Relaxed structures: P-3m1 MgI2(0001) on P-3m1 HfS2(0001)

3 cells of MgI2(0001) on 4 of HfS2(0001), with [01-10] along [11-20]; the film is strained by +0.9% and +0.9% in the plane and −0.3% along its normal. The learned potential PET-MAD placed the film on the substrate, for up to three pairs of terminations. DFT then relaxed up to 6 Å on each side of the interface, with the rest of the substrate held and the rest of the film rigid, and the same atoms of each slab alone.

The interface (16 Hf, 18 I, 9 Mg and 32 S atoms), relaxed in r2SCAN+rVV10:
75
Lattice="7.2596 0 0 -3.6298 6.287 0 0 0 56" pbc="T T F"
S 1.813 1.04 7.511
S 5.443 1.04 7.511
S -0.002 4.183 7.511
S 3.628 4.183 7.511
Hf 1.81 3.13 8.947
Hf 5.439 3.13 8.947
Hf -0.005 6.273 8.947
Hf 3.624 6.273 8.947
S -0.003 2.088 10.381
S 3.626 2.088 10.381
S -1.818 5.232 10.381
S 1.812 5.232 10.381
S 1.815 1.048 13.392
S 5.445 1.048 13.392
S 0 4.191 13.392
S 3.63 4.191 13.392
Hf 0 0 14.828
Hf 3.63 0 14.828
Hf -1.815 3.143 14.828
Hf 1.815 3.143 14.828
S 0 2.096 16.264
S 3.63 2.096 16.264
S -1.815 5.239 16.264
S 1.815 5.239 16.264
S 1.815 1.048 19.278
S 5.445 1.048 19.278
S 0 4.191 19.278
S 3.63 4.191 19.278
Hf 0 0 20.713
Hf 3.63 0 20.713
Hf -1.815 3.143 20.713
Hf 1.815 3.143 20.713
S 0 2.096 22.149
S 3.63 2.096 22.149
S -1.815 5.239 22.149
S 1.815 5.239 22.149
S 1.823 1.056 25.144
S 5.45 1.055 25.142
S 0.008 4.203 25.141
S 3.636 4.204 25.14
Hf 0.006 0.011 26.581
Hf 3.637 0.007 26.582
Hf -1.809 3.154 26.577
Hf 1.823 3.155 26.578
S 0.009 2.114 28.009
S 3.639 2.101 28.014
S -1.815 5.247 28.018
S 1.824 5.249 28.027
I -0.351 1.166 31.568
I 3.281 3.286 31.558
I -0.339 5.369 31.553
Mg 4.493 1.175 33.214
Mg 0.865 3.278 33.214
Mg -2.766 5.367 33.217
I 2.076 1.178 34.864
I -1.556 3.274 34.865
I 2.072 5.369 34.876
I -0.342 1.18 38.39
I 3.288 3.276 38.39
I -0.342 5.371 38.39
Mg 4.499 1.181 40.044
Mg 0.869 3.277 40.044
Mg -2.761 5.372 40.044
I 2.079 1.18 41.699
I -1.551 3.275 41.699
I 2.079 5.371 41.699
I -0.346 1.173 45.218
I 3.284 3.269 45.218
I -0.346 5.365 45.218
Mg 4.495 1.173 46.866
Mg 0.865 3.269 46.866
Mg -2.765 5.365 46.866
I 2.076 1.173 48.507
I -1.554 3.269 48.507
I 2.076 5.365 48.507

The strained slab of P-3m1 MgI2(0001) alone (18 I and 9 Mg atoms), relaxed in r2SCAN+rVV10:
27
Lattice="7.2596 0 0 -3.6298 6.287 0 0 0 30.24" pbc="T T F"
I -0.339 1.181 6.657
I 3.29 3.276 6.657
I -0.341 5.371 6.657
Mg 4.501 1.181 8.301
Mg 0.871 3.277 8.302
Mg -2.759 5.373 8.302
I 2.081 1.179 9.952
I -1.549 3.275 9.953
I 2.08 5.371 9.953
I -0.339 1.181 13.466
I 3.291 3.277 13.466
I -0.339 5.372 13.466
Mg 4.502 1.182 15.121
Mg 0.872 3.278 15.121
Mg -2.758 5.374 15.121
I 2.082 1.181 16.775
I -1.548 3.277 16.775
I 2.082 5.372 16.775
I -0.343 1.175 20.294
I 3.287 3.27 20.294
I -0.343 5.366 20.294
Mg 4.498 1.175 21.942
Mg 0.868 3.271 21.942
Mg -2.762 5.366 21.942
I 2.079 1.175 23.584
I -1.551 3.27 23.584
I 2.079 5.366 23.584
